Relaxed crystal structures

Ra (Fm-3m), relaxed in r2SCAN:
{"group": "Fm-3m", "cell": {"a": 6.677}, "sites": [["Ra", "4a", 0, 0, 0]]}

RaBa3 (Pm-3m), relaxed in r2SCAN:
{"group": "Pm-3m", "cell": {"a": 6.504}, "sites": [["Ra", "1a", 0, 0, 0], ["Ba", "3c", 0, 0.5, 0.5]]}

Ra3Ba (Pm-3m), relaxed in PBE:
{"group": "Pm-3m", "cell": {"a": 6.528}, "sites": [["Ba", "1a", 0, 0, 0], ["Ra", "3c", 0, 0.5, 0.5]]}
